Relaxed structures: Pbcn Mo2C(010) on Im-3m Mo(110)

3 cells of Mo2C(010) on 10 of Mo(110), with [10-1] along [3-31]; the film is strained by −1.2% and −3.7% in the plane and +2.9% along its normal. The learned potential PET-MAD placed the film on the substrate, for up to three pairs of terminations. DFT then relaxed up to 6 Å on each side of the interface, with the rest of the substrate held and the rest of the film rigid, and the same atoms of each slab alone.

The interface (24 C and 108 Mo atoms), relaxed in r2SCAN+rVV10:
132
Lattice="-4.5449 5.142 0 -9.0899 -5.142 0 0 0 38.4" pbc="T T F"
Mo -8.182 -3.854 7.181
Mo -11.818 -1.283 7.181
Mo -9.091 -1.283 7.181
Mo -6.364 -1.283 7.181
Mo -3.637 -1.283 7.181
Mo -10 1.288 7.181
Mo -7.273 1.288 7.181
Mo -4.546 1.288 7.181
Mo -1.819 1.288 7.181
Mo -5.455 3.859 7.181
Mo -9.999 -2.571 9.302
Mo -7.272 -2.571 9.302
Mo -4.545 -2.571 9.302
Mo -10.908 0 9.302
Mo -8.181 0 9.302
Mo -5.454 0 9.302
Mo -2.727 0 9.302
Mo 0 0 9.302
Mo -6.363 2.571 9.302
Mo -3.636 2.571 9.302
Mo -8.181 -3.857 11.528
Mo -11.817 -1.286 11.528
Mo -9.09 -1.286 11.528
Mo -6.363 -1.286 11.528
Mo -3.636 -1.286 11.528
Mo -9.999 1.285 11.528
Mo -7.272 1.285 11.528
Mo -4.545 1.285 11.528
Mo -1.818 1.285 11.528
Mo -5.454 3.856 11.528
Mo -9.996 -2.578 13.744
Mo -7.275 -2.567 13.746
Mo -8.181 0 13.75
Mo -9.086 2.567 13.746
Mo -6.366 2.578 13.744
Mo -10.91 0 13.758
Mo -5.452 -0.001 13.759
Mo -2.724 -0.002 13.758
Mo -0.002 0.002 13.758
Mo -3.635 2.571 13.754
Mo -8.175 -3.825 15.984
Mo -11.816 -1.299 15.958
Mo -9.079 -1.314 15.962
Mo -6.336 -1.304 15.954
Mo -3.64 -1.318 15.983
Mo -10.025 1.303 15.955
Mo -7.282 1.313 15.962
Mo -4.545 1.299 15.958
Mo -1.838 1.289 15.974
Mo -5.433 3.853 15.973
Mo -8.18 0 18.037
Mo -9.069 -5.078 18.114
Mo -2.747 -0.064 18.114
Mo -10.888 -0.033 18.111
Mo -5.472 0.031 18.11
Mo -10.015 -2.569 18.218
Mo -6.344 2.568 18.219
Mo -3.635 2.57 18.245
Mo -7.273 -2.481 18.341
Mo -9.087 2.48 18.342
C -8.355 -2.696 20.144
C -7.999 2.696 20.143
Mo -9.249 -0.886 20.309
Mo -7.106 0.885 20.309
C -3.631 2.571 20.336
Mo -4.605 -0.759 20.416
Mo -11.748 0.761 20.417
Mo -2.472 0.975 20.4
Mo -4.79 4.168 20.401
Mo -7.051 -1.726 21.827
C -10.431 -0.011 21.824
C -5.922 0.012 21.823
Mo -9.302 1.726 21.826
Mo -9.267 -3.458 21.932
C -1.359 0 21.904
Mo -7.086 3.458 21.93
Mo -11.617 -1.7 21.972
Mo -4.736 1.701 21.972
C -10.428 -2.566 23.427
C -5.904 -2.571 23.367
Mo -9.273 -0.863 23.366
Mo -4.763 -0.874 23.397
Mo -11.59 0.874 23.398
Mo -7.079 0.863 23.366
Mo -2.52 0.875 23.426
C -5.925 2.566 23.426
Mo -4.743 4.268 23.426
Mo -9.324 -3.444 24.98
Mo -11.553 -1.701 24.983
Mo -7.023 -1.703 24.953
C -12.709 0.001 24.975
C -8.176 0 24.964
C -3.644 -0.001 24.975
Mo -9.33 1.703 24.953
Mo -4.8 1.701 24.983
Mo -7.029 3.444 24.979
C -8.176 -2.571 26.499
Mo -9.335 -0.865 26.489
Mo -4.79 -0.865 26.489
Mo -11.563 0.865 26.489
Mo -7.018 0.865 26.489
Mo -2.473 0.865 26.489
C -8.176 2.571 26.499
C -3.631 2.571 26.499
Mo -4.79 4.277 26.489
Mo -9.296 -3.443 28.066
Mo -11.604 -1.699 28.067
Mo -7.059 -1.699 28.067
C -10.45 0 28.051
C -5.905 0 28.051
C -1.36 0 28.051
Mo -9.296 1.699 28.066
Mo -4.751 1.699 28.066
Mo -7.059 3.443 28.067
C -10.449 -2.572 29.61
C -5.904 -2.572 29.61
Mo -9.277 -0.868 29.572
Mo -4.732 -0.868 29.572
Mo -11.619 0.862 29.576
Mo -7.074 0.862 29.576
Mo -2.529 0.862 29.576
C -5.904 2.57 29.61
Mo -4.732 4.274 29.572
Mo -9.154 -3.447 30.987
Mo -11.753 -1.7 30.986
Mo -7.208 -1.7 30.986
Mo -9.154 1.695 30.987
Mo -4.609 1.695 30.987
Mo -7.208 3.442 30.986
C -12.724 0 31.249
C -8.179 0 31.249
C -3.634 0 31.249

The strained slab of Pbcn Mo2C(010) alone (24 C and 48 Mo atoms), relaxed in r2SCAN+rVV10:
72
Lattice="-4.5449 5.142 0 -9.0899 -5.142 0 0 0 25.6" pbc="T T F"
C -8.176 -2.569 7.278
C -8.176 2.573 7.278
C -3.631 2.573 7.278
Mo -9.111 -0.852 7.5
Mo -4.566 -0.852 7.5
Mo -11.786 0.855 7.5
Mo -7.241 0.855 7.5
Mo -2.696 0.855 7.5
Mo -4.566 4.29 7.5
C -10.448 0.002 8.866
C -5.904 0.002 8.866
C -1.359 0.002 8.866
Mo -9.266 -3.448 9.007
Mo -11.63 -1.691 9.007
Mo -7.085 -1.691 9.007
Mo -9.266 1.695 9.007
Mo -4.721 1.694 9.007
Mo -7.085 3.451 9.007
Mo -9.272 -0.868 10.434
Mo -4.727 -0.868 10.434
Mo -11.624 0.872 10.434
Mo -7.08 0.872 10.434
Mo -2.535 0.872 10.434
Mo -4.727 4.274 10.434
C -10.448 -2.569 10.491
C -5.903 -2.569 10.491
C -5.903 2.573 10.491
Mo -9.337 -3.441 12.043
Mo -11.559 -1.698 12.043
Mo -7.015 -1.698 12.043
C -12.72 0.001 12.031
C -8.176 0.002 12.031
C -3.631 0.001 12.031
Mo -9.337 1.701 12.043
Mo -4.792 1.701 12.043
Mo -7.015 3.444 12.043
C -8.175 -2.569 13.567
Mo -9.334 -0.864 13.557
Mo -4.789 -0.864 13.557
Mo -11.562 0.866 13.557
Mo -7.017 0.866 13.557
Mo -2.472 0.866 13.557
C -8.175 2.573 13.567
C -3.631 2.573 13.567
Mo -4.789 4.278 13.557
Mo -9.295 -3.442 15.134
Mo -11.603 -1.698 15.135
Mo -7.058 -1.698 15.135
C -10.449 0.001 15.119
C -5.904 0.001 15.119
C -1.359 0.001 15.119
Mo -9.295 1.7 15.134
Mo -4.75 1.7 15.134
Mo -7.058 3.444 15.135
Mo -9.276 -0.866 16.64
Mo -4.731 -0.866 16.64
Mo -11.618 0.864 16.645
Mo -7.073 0.864 16.645
Mo -2.528 0.864 16.645
Mo -4.731 4.276 16.64
C -10.449 -2.571 16.678
C -5.904 -2.571 16.678
C -5.904 2.571 16.678
Mo -9.153 -3.446 18.055
Mo -11.752 -1.699 18.054
Mo -7.207 -1.699 18.054
Mo -9.153 1.696 18.055
Mo -4.608 1.696 18.055
Mo -7.207 3.443 18.054
C -12.723 0.001 18.317
C -8.178 0.001 18.317
C -3.633 0.001 18.317

The interface (24 C and 108 Mo atoms), relaxed in r2SCAN+rVV10:
132
Lattice="-4.5449 5.142 0 -9.0899 -5.142 0 0 0 38.4" pbc="T T F"
Mo -8.182 -3.854 7.184
Mo -11.818 -1.283 7.184
Mo -9.091 -1.283 7.184
Mo -6.364 -1.283 7.184
Mo -3.637 -1.283 7.184
Mo -10 1.288 7.184
Mo -7.273 1.288 7.184
Mo -4.546 1.288 7.184
Mo -1.819 1.288 7.184
Mo -5.455 3.859 7.184
Mo -9.999 -2.571 9.304
Mo -7.272 -2.571 9.304
Mo -4.545 -2.571 9.304
Mo -10.908 0 9.304
Mo -8.181 0 9.304
Mo -5.454 0 9.304
Mo -2.727 0 9.304
Mo 0 0 9.304
Mo -6.363 2.571 9.304
Mo -3.636 2.571 9.304
Mo -8.181 -3.857 11.53
Mo -11.817 -1.286 11.53
Mo -9.09 -1.286 11.53
Mo -6.363 -1.286 11.53
Mo -3.636 -1.286 11.53
Mo -9.999 1.285 11.53
Mo -7.272 1.285 11.53
Mo -4.545 1.285 11.53
Mo -1.818 1.285 11.53
Mo -5.454 3.856 11.53
Mo -7.271 -2.578 13.746
Mo -4.545 -2.571 13.746
Mo -6.362 2.571 13.745
Mo -3.637 2.579 13.747
Mo -9.998 -2.57 13.754
Mo -10.911 0.006 13.759
Mo -8.177 -0.003 13.755
Mo -5.453 0 13.752
Mo -2.73 0.004 13.755
Mo -4.542 5.137 13.759
Mo -9.075 -1.285 15.941
Mo -1.832 1.288 15.941
Mo -8.18 -3.822 15.986
Mo -11.816 -1.318 15.987
Mo -6.347 -1.309 15.969
Mo -3.625 -1.314 15.955
Mo -10.006 1.276 15.973
Mo -7.281 1.316 15.956
Mo -4.56 1.31 15.969
Mo -5.445 3.867 15.974
Mo -9.069 -5.027 18.118
Mo -10.93 -0.112 18.119
Mo -8.129 0.017 18.108
Mo -5.453 -0.001 18.051
Mo -2.776 -0.013 18.106
Mo -7.203 -2.507 18.213
Mo -3.703 2.508 18.218
Mo -9.998 -2.568 18.257
Mo -9.102 2.509 18.272
Mo -6.348 2.637 18.273
C -5.554 -2.468 20.16
C -5.33 2.474 20.156
C -9.984 -2.572 20.341
Mo -8.808 -0.942 20.441
Mo -4.21 -0.892 20.396
Mo -6.673 0.895 20.397
Mo -2.073 0.942 20.439
Mo -11.245 0.984 20.428
Mo -4.181 4.163 20.427
C -10.012 0.035 21.787
C -5.441 0.002 21.809
C -0.869 -0.033 21.788
Mo -8.844 1.733 21.792
Mo -6.582 3.412 21.791
Mo -8.832 -3.449 21.892
Mo -11.14 -1.691 21.89
Mo -6.595 -1.688 21.853
Mo -4.287 1.692 21.85
C -7.703 -2.558 23.413
Mo -4.333 -0.864 23.425
Mo -8.878 -0.848 23.414
Mo -11.075 0.876 23.445
Mo -6.548 0.868 23.426
Mo -2.005 0.851 23.413
C -7.713 2.573 23.362
C -3.179 2.562 23.412
Mo -4.352 4.269 23.445
Mo -8.878 -3.434 24.918
Mo -11.092 -1.706 24.916
Mo -6.551 -1.69 24.927
C -12.258 0.001 24.923
C -7.722 0.015 24.924
C -3.16 -0.011 24.924
Mo -8.887 1.71 24.897
Mo -4.33 1.693 24.928
Mo -6.539 3.436 24.897
C -9.986 -2.569 26.498
C -5.441 -2.569 26.498
Mo -8.826 -0.862 26.491
Mo -4.281 -0.862 26.491
Mo -11.144 0.865 26.491
Mo -6.599 0.865 26.491
Mo -2.054 0.865 26.491
C -5.441 2.573 26.498
Mo -4.281 4.28 26.491
Mo -8.826 -3.418 28.011
Mo -11.146 -1.723 28.011
Mo -6.601 -1.723 28.011
C -9.985 0 28.004
C -5.44 0 28.004
C -0.895 0 28.004
Mo -8.826 1.724 28.011
Mo -4.281 1.724 28.011
Mo -6.601 3.419 28.011
C -7.715 -2.572 29.637
Mo -8.921 -0.873 29.611
Mo -4.376 -0.873 29.611
Mo -11.056 0.871 29.607
Mo -6.511 0.871 29.607
Mo -1.966 0.871 29.607
C -7.715 2.57 29.637
C -3.17 2.57 29.637
Mo -4.376 4.269 29.611
Mo -8.93 -3.6 30.885
Mo -11.047 -1.547 30.889
Mo -6.502 -1.547 30.889
Mo -8.93 1.542 30.885
Mo -4.385 1.542 30.885
Mo -6.502 3.595 30.889
C -12.254 0.002 31.248
C -7.709 0.002 31.248
C -3.164 0.002 31.248

The strained slab of Pbcn Mo2C(010) alone (24 C and 48 Mo atoms), relaxed in r2SCAN+rVV10:
72
Lattice="-4.5449 5.142 0 -9.0899 -5.142 0 0 0 25.6" pbc="T T F"
C -9.981 -2.566 7.31
C -5.436 -2.566 7.309
C -5.436 2.576 7.309
Mo -8.752 -1.013 7.624
Mo -4.207 -1.013 7.624
Mo -11.21 1.023 7.624
Mo -6.665 1.023 7.624
Mo -2.119 1.023 7.624
Mo -4.207 4.129 7.624
Mo -8.773 -3.446 8.888
Mo -11.189 -1.686 8.888
Mo -6.644 -1.686 8.888
C -9.981 0.005 8.866
C -5.436 0.005 8.866
C -0.891 0.005 8.866
Mo -8.773 1.696 8.888
Mo -4.228 1.696 8.888
Mo -6.644 3.456 8.888
C -7.708 -2.566 10.482
Mo -8.894 -0.835 10.513
Mo -4.349 -0.835 10.513
Mo -11.068 0.846 10.513
Mo -6.523 0.846 10.513
Mo -1.978 0.846 10.513
C -7.708 2.576 10.482
C -3.163 2.576 10.482
Mo -4.349 4.307 10.513
Mo -8.863 -3.424 12.026
Mo -11.098 -1.707 12.026
Mo -6.553 -1.707 12.026
C -12.253 0.006 12.003
C -7.708 0.006 12.003
C -3.163 0.006 12.003
Mo -8.863 1.718 12.026
Mo -4.319 1.718 12.026
Mo -6.553 3.435 12.026
C -9.981 -2.565 13.589
C -5.436 -2.565 13.589
Mo -8.822 -0.858 13.583
Mo -4.277 -0.858 13.583
Mo -11.139 0.869 13.583
Mo -6.595 0.869 13.583
Mo -2.05 0.869 13.583
C -5.436 2.577 13.589
Mo -4.277 4.284 13.583
Mo -8.821 -3.414 15.102
Mo -11.141 -1.72 15.103
Mo -6.596 -1.72 15.103
C -9.98 0.004 15.095
C -5.436 0.004 15.095
C -0.891 0.004 15.095
Mo -8.821 1.728 15.102
Mo -4.276 1.728 15.102
Mo -6.596 3.422 15.103
C -7.71 -2.568 16.729
Mo -8.916 -0.869 16.703
Mo -4.371 -0.869 16.703
Mo -11.052 0.875 16.698
Mo -6.507 0.875 16.698
Mo -1.962 0.875 16.698
C -7.71 2.574 16.729
C -3.165 2.574 16.729
Mo -4.371 4.273 16.703
Mo -8.925 -3.596 17.977
Mo -11.043 -1.543 17.981
Mo -6.498 -1.543 17.981
Mo -8.925 1.546 17.977
Mo -4.38 1.546 17.977
Mo -6.498 3.599 17.981
C -12.249 0.005 18.339
C -7.704 0.005 18.339
C -3.159 0.005 18.339
